Relaxed structures: amorphous B50Si36Al8Ca6 oxide

A learned potential made each cell by melting and quenching, and DFT then relaxed it at 0 K.

A cell of the glass, with its volume free (Al3B19Ca2O63Si14), relaxed in r2SCAN+rVV10:
101
Lattice="11.2712 0 0 0 11.2712 0 0 0 11.2712" pbc="T T T"
O 0.699 7.721 0.132
O 2.908 9.133 0.307
O 6.823 3.915 0.373
O 3.115 6.562 0.363
O 4.216 2.051 0.545
O 7.43 9.764 0.519
B 6.037 4.969 0.64
Si 3.378 5.089 0.904
O 0.114 4.83 1.141
O 9.639 6.448 1.157
Ca 7.644 7.679 1.331
B 4.303 0.972 1.369
O 4.914 4.935 1.419
O 3.298 0.093 1.541
B 1.085 4.111 1.818
B 10.456 5.587 1.809
Si 3.105 9.757 1.78
O 5.553 0.747 1.936
O 2.316 4.739 2.071
O 0.878 2.892 2.326
O 4.415 9.069 2.441
O 1.746 9.62 2.636
B 5.909 1.356 3.148
O 6.383 2.615 3.137
O 10.422 5.554 3.179
O 6.206 7.646 3.205
B 5.312 8.685 3.409
B 1.118 9.543 3.85
Al 1.539 2.588 3.896
O 3.252 2.712 4.106
O 6.979 4.962 4.133
O 11.26 10.263 4.129
O 5.747 0.695 4.325
O 9.845 3.315 4.437
Si 6.557 3.479 4.534
Si 10.573 4.738 4.531
Al 6.76 6.626 4.601
O 5.45 9.414 4.564
O 0.92 4.196 4.749
O 3.639 7.409 4.696
O 0.942 1.305 4.793
B 2.278 7.541 4.827
O 1.624 8.722 4.809
B 3.861 3.598 4.911
O 1.498 6.415 4.943
B 1.932 5.141 5.041
O 8.375 7.085 5.057
Si 11.147 0.204 5.207
O 9.644 0.85 5.238
O 5.146 3.495 5.329
O 3.172 4.742 5.362
Si 5.809 10.752 5.356
O 7.585 2.629 5.474
Si 9.167 2.367 5.581
O 10.135 5.606 5.796
O 5.61 6.807 5.908
B 4.306 7.072 5.878
B 9.049 6.441 6.026
O 7.284 10.635 6.035
O 4.78 10.95 6.615
O 0.276 10.94 6.698
O 9.644 2.878 7.037
O 3.47 7.161 6.987
O 8.636 6.48 7.347
Si 7.823 10.314 7.52
O 8.372 8.81 7.612
O 0.489 2.1 7.793
B 10.737 3.022 7.853
O 9.018 0.011 7.998
Si 0.651 0.514 8.021
B 8.09 7.531 7.999
Si 4.971 10.524 8.166
O 2.197 0.188 8.421
Si 3.767 7.597 8.504
O 4.448 9.062 8.48
O 6.561 10.555 8.555
O 10.865 4.075 8.676
O 7.271 7.344 9.085
B 3.083 0.821 9.228
O 6.652 4.678 9.17
O 4.777 6.538 9.179
B 9.647 11.153 9.217
O 10.987 0.067 9.291
O 4.387 0.337 9.254
O 2.432 7.702 9.388
B 10.06 4.857 9.48
Si 6.28 6.181 9.591
O 10.348 6.152 9.655
O 7.375 2.133 9.792
O 2.74 1.922 9.939
Si 7.532 3.65 10.133
O 9.03 4.241 10.169
O 8.888 10.851 10.323
Ca 6.643 0.441 10.8
B 3.348 2.646 10.92
O 9.263 8.547 10.93
O 3.123 3.98 10.99
Al 10.386 7.224 10.984
Si 2.222 7.765 11.001
B 8.551 9.688 11.034
O 6.349 6.212 11.267

A cell of the glass, with its volume free (Al3B19Ca3O62Si13), relaxed in r2SCAN+rVV10:
100
Lattice="11.0778 0 0 0 11.0778 0 0 0 11.0778" pbc="T T T"
B 5.913 2.22 0.03
O 3.22 10.077 0.103
O 7.54 8.418 0.217
B 1.644 1.473 0.291
O 4.642 1.846 0.437
B 4.449 9.525 0.428
Si 8.664 9.574 0.592
Si 3.892 5.922 0.704
O 10.037 8.671 0.691
O 1.063 0.27 0.794
O 0.451 6.841 0.831
B 7.04 4.189 0.894
O 3.893 4.31 0.885
O 6.671 2.878 0.974
B 10.149 7.384 1.043
O 2.214 2.26 1.284
B 1.606 7.469 1.329
Si 2.09 10.249 1.309
Si 3.718 2.788 1.437
O 5.242 6.504 1.391
O 2.73 6.765 1.47
O 9.332 6.499 1.564
O 1.496 8.789 1.612
O 4.996 9.71 1.69
O 8.246 10.315 1.906
O 6.948 4.947 2.046
B 6.321 6.192 2.157
O 2.996 10.676 2.61
B 4.264 10.203 2.748
O 4.199 2.67 2.957
O 6.924 7.046 3.021
Al 8.621 6.435 3.143
Ca 7.296 9.322 3.566
O 9.22 7.968 3.83
B 4.739 3.423 3.966
O 4.848 10.105 3.993
O 0.506 7.684 4.119
O 4.294 4.695 4.206
O 9.181 5.218 4.175
O 3.003 6.657 4.36
B 3.123 5.298 4.617
B 10.323 7.979 4.603
O 5.757 2.866 4.663
Si 1.883 7.634 5.004
O 2.564 9.112 5.003
O 1.644 1.924 5.144
B 9.263 4.202 5.051
O 7.662 1.159 5.304
O 2.132 4.667 5.254
Si 3.862 10.008 5.329
O 10.42 3.615 5.42
O 8.072 3.745 5.643
Si 6.96 2.615 5.686
Al 1.022 3.455 5.715
O 3.372 0.395 5.791
O 8.298 9.723 5.829
B 2.095 0.928 5.873
O 10.211 8.275 5.947
O 10.162 0.321 6.097
Si 8.532 0.228 6.268
O 1.51 7.245 6.507
O 4.791 9.371 6.476
B 9.257 8.97 6.575
O 1.331 0.379 6.938
B 11.066 0.757 7.02
O 6.376 2.384 7.163
B 4.261 8.5 7.42
O 1.087 3.316 7.514
O 10.8 5.981 7.507
B 1.02 6.443 7.492
O 4.514 7.173 7.464
O 8.116 0.332 7.833
O 9.295 9.107 7.939
O 10.628 1.553 8.025
B 11.024 2.863 8.131
O 3.335 8.92 8.394
O 4.058 2.376 8.493
Si 5.604 2.766 8.517
O 8.365 5.479 8.47
O 1.883 6.156 8.51
O 5.86 4.381 8.742
Si 9.951 5.285 8.714
Ca 3.001 0.308 8.79
O 10.222 3.695 8.843
Al 3.349 7.094 8.793
Si 8.296 10.116 8.792
O 6.872 9.344 8.913
Ca 2.483 3.876 9.337
Si 7.016 5.335 9.356
O 6.407 6.81 9.53
O 6.32 2.032 9.821
O 1.778 1.703 10.069
O 10.385 5.973 10.122
Si 6.502 8.291 10.092
O 3.789 6.221 10.223
O 8.847 10.437 10.269
O 5.034 8.775 10.574
O 7.432 4.768 10.812
B 0.38 5.666 10.931
O 1.245 4.729 10.97

A cell of the glass, with its volume free (Al3B19Ca2O63Si14), relaxed in r2SCAN+rVV10:
101
Lattice="11.15 0 0 0 11.15 0 0 0 11.15" pbc="T T T"
O 2.173 4.125 0.202
B 3.366 8.606 0.191
O 1.922 9.044 0.194
B 4.047 11.037 0.19
O 0.326 5.962 0.44
Si 10.01 6.761 0.398
B 1.705 10.393 0.416
O 0.418 10.91 0.408
B 9.718 2.862 0.523
O 8.875 5.626 0.608
O 2.717 0.077 0.69
O 4.331 2.763 0.67
O 10.959 3.342 0.88
Si 5.597 1.766 0.995
O 5.054 0.245 1.102
O 8.65 3.347 1.208
Si 5.612 5.685 1.153
Si 3.347 3.864 1.252
O 4.063 5.31 1.431
O 10.137 7.852 1.536
B 10.874 10.632 1.525
B 8.848 4.675 1.586
O 5.752 7.22 1.657
O 3.662 8.432 1.652
O 9.734 0.155 1.864
O 6.473 4.64 2.034
Ca 1.434 7.644 2.018
B 4.726 7.871 2.309
O 0.195 9.651 2.393
O 6.104 2.278 2.468
O 2.78 3.526 2.734
B 6.571 3.491 2.806
B 10.234 8.701 2.751
O 9.186 5.008 2.854
B 9.121 10.759 3
O 9.057 9.409 3.127
O 4.678 7.888 3.687
O 10.848 7.818 3.762
O 8.772 0.489 3.985
O 7.241 3.648 3.993
O 9.685 2.732 4.077
Si 8.784 4.079 4.131
Si 3.053 4.171 4.183
O 3.176 5.813 4.153
B 9.546 1.458 4.531
O 4.444 3.585 4.812
Si 4.308 6.815 4.829
O 1.689 3.867 4.998
B 10.525 7.749 5.083
O 5.576 5.885 5.271
O 9.042 5.065 5.386
O 10.323 1.116 5.673
O 10.864 6.591 5.749
O 9.908 8.815 5.702
Si 5.374 4.391 5.921
B 10.295 5.369 5.852
O 3.669 7.535 6.115
B 1.152 4.001 6.242
O 11.006 4.347 6.42
O 6.658 3.682 6.522
O 1.91 9.156 6.504
O 8.58 2.361 6.577
B 9.768 1.738 6.805
B 9.04 8.752 6.775
B 2.914 8.407 6.866
Ca 0.986 11.051 6.934
O 8.201 9.79 7.04
O 4.349 4.618 7.136
B 7.601 3.052 7.308
O 1.873 3.664 7.338
O 9.119 7.644 7.582
O 10.519 1.599 7.917
O 3.006 0.227 8.02
Si 3.166 4.232 8.123
O 5.738 10.134 8.162
O 3.38 8.433 8.286
Si 7.321 10.112 8.423
O 7.599 3.07 8.634
O 2.854 5.682 8.817
O 5.311 6.735 8.852
Al 4.189 10.217 8.892
O 7.922 0.305 9.017
O 3.589 2.927 8.974
Si 3.741 7.012 9.149
Si 8.52 7.525 9.081
Si 2.976 1.431 9.186
O 7.587 6.218 9.181
Al 11.057 2.33 9.401
O 7.673 8.852 9.423
O 1.434 1.519 9.608
O 0.164 4.056 9.602
B 6.296 6.145 9.6
Al 7.862 1.818 9.814
O 4.154 0.657 10.043
O 9.777 7.393 10.094
O 9.583 2.105 10.513
O 3.455 7.352 10.682
O 4.169 9.642 10.693
O 6.001 5.503 10.765
O 6.737 1.92 11.071
Si 0.63 4.412 11.086

A cell of the glass, with its volume free (Al3B19Ca2O63Si14), relaxed in r2SCAN+rVV10:
101
Lattice="11.1343 0 0 0 11.1343 0 0 0 11.1343" pbc="T T T"
O 0.092 2.896 0.129
O 1.74 6.051 0.098
O 8.426 3.513 0.217
B 3.985 3.57 0.341
B 10.936 4.195 0.504
Si 2.91 7.009 0.671
O 5.734 10.737 0.652
Si 7.405 6.584 1.162
O 2.34 8.449 1.151
O 6.59 5.22 1.406
O 3.67 3.13 1.498
O 8.986 6.428 1.534
Al 7.565 3.816 1.759
O 10.91 4.561 1.809
O 3.627 6.251 1.895
O 6.805 7.795 2.026
O 3.962 0.835 2.076
O 6.654 2.384 2.118
B 1.56 8.694 2.248
Si 5.166 10.873 2.177
B 3.852 2.12 2.465
Si 9.739 5.411 2.576
O 4.812 9.349 2.561
O 0.857 7.626 2.751
O 1.576 9.945 2.795
O 10.38 10.701 2.92
O 8.67 4.307 3.032
O 6.414 0.251 3.085
B 6.977 1.495 3.081
B 4.044 6.131 3.195
Si 5.804 8.247 3.192
B 0.521 10.794 3.208
O 3.831 2.497 3.757
O 10.346 6.307 3.799
O 4.911 7.021 3.763
B 0.089 7.354 3.862
O 3.561 5.11 3.971
O 1.007 0.615 4.135
O 7.798 1.834 4.16
O 6.72 8.875 4.375
Ca 9.781 0.788 4.608
O 4.161 10.798 4.557
Si 4.223 3.81 4.666
O 5.813 3.95 4.762
Al 2.415 11.008 4.864
O 0.211 8.072 5.017
Al 6.867 2.721 5.374
B 7.589 8.783 5.378
O 8.558 9.79 5.598
O 1.903 9.622 5.76
Si 4.678 0.387 5.9
B 1.256 8.468 5.854
O 5.847 1.448 6.018
O 3.14 1.088 6.122
O 3.67 3.509 6.179
O 7.557 7.732 6.267
O 7.729 3.454 6.713
B 9.422 9.667 6.676
O 9.659 2.062 6.841
B 2.922 2.358 6.778
O 1.522 2.62 6.839
O 1.573 7.599 6.866
O 10.272 10.737 6.914
O 1.184 4.98 7.043
O 4.863 10.411 7.078
B 8.405 7.647 7.342
B 8.807 3.056 7.381
O 9.409 8.585 7.494
B 1.174 3.714 7.567
Si 1.605 6.341 7.818
Si 9.865 0.829 7.924
B 3.999 9.941 8.016
O 3.577 2.247 8.156
Ca 4.877 4.147 8.19
O 3.181 6.11 8.307
O 8.239 6.689 8.281
O 4.017 8.621 8.324
O 8.407 0.399 8.474
O 9.119 3.4 8.687
O 5.621 6.569 8.67
O 3.147 10.764 8.712
O 0.906 3.575 8.9
Si 4.169 7.214 9.023
O 10.852 1.173 9.13
O 0.731 6.627 9.142
B 7.304 0.784 9.182
Si 3.318 1.122 9.315
Si 7.086 6.274 9.322
O 6.969 4.65 9.411
O 7.056 2.095 9.529
O 6.426 10.971 9.584
Si 7.961 3.421 9.845
Si 0.645 2.298 9.87
O 2.031 1.538 10.187
B 0.695 5.964 10.344
O 4.55 1.098 10.361
O 4.216 4.072 10.37
B 5.547 0.186 10.604
O 10.782 5.161 10.65
O 3.978 7.286 10.614
O 7.312 7.002 10.717

A cell of the glass, with its volume free (Al3B19Ca2O63Si14), relaxed in r2SCAN+rVV10:
101
Lattice="11.0661 0 0 0 11.0661 0 0 0 11.0661" pbc="T T T"
B 2.713 6.65 0.103
Si 6.897 2.021 0.237
O 0.093 3.554 0.222
Si 7.781 8.832 0.356
O 1.995 5.61 0.692
O 3.249 7.638 0.849
O 8.799 9.94 0.959
O 7.915 1.11 1.102
O 6.045 3.006 1.195
O 5.129 10.43 1.432
B 8.789 0.146 1.508
B 0.054 3.731 1.583
O 7.128 8.124 1.729
B 1.942 5.251 2.016
O 9.972 3.427 2.242
O 1.093 4.228 2.346
O 6.02 5.433 2.446
O 9.669 0.449 2.493
Si 6.223 3.846 2.547
B 5.803 10.847 2.545
Al 3.181 7.606 2.587
O 8.798 5.776 2.811
B 7.212 8.879 2.907
O 2.657 5.92 2.979
O 6.931 10.197 2.996
O 5.408 0.872 3.211
Al 7.249 6.474 3.205
B 10.656 10.944 3.228
O 0.865 0.343 3.329
O 7.624 3.444 3.264
Si 9.041 4.249 3.263
O 4.694 7.574 3.549
O 2.39 8.822 3.515
O 5.031 3.363 3.607
O 7.606 8.123 3.952
O 10.505 9.749 4.006
Al 1.281 9.911 4.148
Si 5.083 1.909 4.368
Ca 4.366 5.338 4.632
B 4.543 8.254 4.704
O 9.664 4.293 4.783
O 6.839 5.86 4.889
O 5.098 9.506 4.89
O 3.621 1.514 4.957
O 6.193 2.007 5.53
B 9.971 5.372 5.539
Ca 9.107 8.861 5.496
B 2.885 2.319 5.794
O 4.086 7.547 5.828
O 0.91 7.791 5.83
O 9.006 6.328 5.903
O 7.155 10.235 5.854
O 0.181 5.533 6.003
B 7.606 6.041 5.973
B 5.922 9.651 5.97
O 3.333 3.578 6.1
O 1.36 10.114 6.056
O 1.714 1.793 6.277
B 1.026 6.501 6.411
B 0.965 8.881 6.655
O 5.185 4.785 6.868
B 7.601 10.86 7.047
Si 1.318 0.49 7.107
Si 6.287 2.122 7.157
O 7.078 6.164 7.231
O 5.621 9.11 7.184
O 2.026 6.306 7.3
B 4.156 3.805 7.373
Si 4.412 8.033 7.387
O 8.866 10.508 7.351
B 5.755 5.851 7.469
O 7.575 3.02 7.604
O 6.712 0.616 7.662
O 10.932 0.564 7.679
O 4.866 2.587 7.739
O 0.37 8.795 7.844
O 3.176 8.782 8.062
O 2.492 0.179 8.17
O 4.987 6.76 8.173
B 9.735 0.133 8.417
O 3.375 4.32 8.441
Si 2.313 5.478 8.711
Si 8.524 2.708 8.908
O 9.756 3.735 8.939
O 9.038 1.21 8.988
O 0.885 4.914 9.148
Si 2.867 9.987 9.125
Si 0.126 9.147 9.44
O 10.029 10.22 9.45
O 2.811 6.584 9.8
Si 10.702 4.46 10.029
O 1.566 9.62 10.004
O 4.126 10.238 10.046
O 7.629 2.966 10.239
O 10.84 7.77 10.19
B 9.724 7.034 10.491
O 6.604 9.489 10.538
O 5.871 1.005 10.57
O 9.826 5.698 10.626
O 8.51 7.65 10.64
Si 5.429 10.559 10.903

A cell of the glass, with its volume free (Al3B19Ca3O62Si13), relaxed in r2SCAN+rVV10:
100
Lattice="10.9688 0 0 0 10.9688 0 0 0 10.9688" pbc="T T T"
B 0.774 4.798 0.02
O 0.687 8.5 0
O 6.292 2.649 0.144
B 5.174 5.167 0.198
Si 7.982 5.661 0.172
O 0.209 5.984 0.338
O 1.637 10.864 0.833
O 8.794 4.4 0.856
B 5.863 10.318 1.044
O 4.606 6.021 1.111
Si 0.568 7.345 1.13
O 7.981 6.839 1.25
O 8.167 1.428 1.286
O 7.166 10.264 1.38
Ca 3.85 8.508 1.698
B 8.193 0.118 1.766
O 4.834 10.79 1.837
O 2.014 7.197 1.888
O 10.306 7.793 2.084
Al 1.808 0.179 2.535
O 9.224 10.694 2.522
Si 8.885 7.176 2.563
B 4.546 0.958 2.674
O 3.193 1.256 2.83
Si 4.633 5.713 2.75
Ca 7.313 2.988 3.07
O 5.534 4.482 3.137
O 0.779 5.626 3.093
O 3.115 5.401 3.227
B 1.966 6.369 3.185
O 2.474 9.642 3.183
O 0.345 0.627 3.305
B 9.976 0.662 3.271
O 5.465 1.703 3.267
O 5.01 7.228 3.332
O 9.16 5.83 3.427
O 7.933 8.168 3.376
O 9.204 1.592 3.917
O 10.537 3.554 3.855
Si 10.536 5.146 4.015
Ca 3.669 3.135 4.103
O 2.026 7.29 4.301
Si 2.447 8.812 4.567
B 9.767 2.701 4.718
B 7.777 8.551 4.679
Si 5.104 7.703 4.943
O 8.525 3.502 5.073
O 3.973 8.836 5.154
O 6.532 8.349 5.261
O 8.768 9.102 5.382
O 10.694 5.64 5.548
O 1.466 9.591 5.622
O 4.723 6.406 5.815
O 10.465 2.232 5.884
O 6.549 4.964 5.884
B 5.206 5.131 5.983
O 1.878 2.861 6.056
O 4.335 4.084 6.184
B 0.736 2.152 6.401
Si 7.675 3.899 6.375
B 0.629 9.014 6.504
O 6.914 2.526 6.8
Si 0.606 6.114 6.818
O 0.621 7.736 6.835
O 2.077 5.562 6.886
Al 2.778 4.013 7.057
Al 8.879 8.965 7.092
O 10.621 9.811 7.184
O 0.883 1.266 7.479
O 8.754 7.318 7.53
O 8.464 4.611 7.572
O 5.133 1.279 7.697
B 5.975 2.368 7.763
O 7.986 10.01 8.12
Si 0.099 0.101 8.228
O 10.743 5.689 8.157
Si 9.133 5.936 8.217
O 5.939 3.223 8.827
O 2.908 3.724 8.765
B 8.374 0.034 8.909
B 4.606 0.869 8.889
O 9.7 0.459 8.99
O 4.248 10.52 9.015
O 1.169 10.391 9.218
O 7.452 0.672 9.734
O 8.707 6.005 9.775
O 4.47 1.69 9.971
B 3.044 4.143 10.001
B 5.323 2.841 10.053
B 4.272 9.786 10.132
O 8.899 2.774 10.154
O 3.13 9.133 10.549
O 4.427 4.107 10.564
Si 1.582 9.791 10.642
Si 7.675 1.905 10.753
O 10.931 3.708 10.821
O 6.445 5.286 10.782
B 9.579 3.644 10.939
O 2.138 4.662 10.86
O 5.407 9.58 10.924
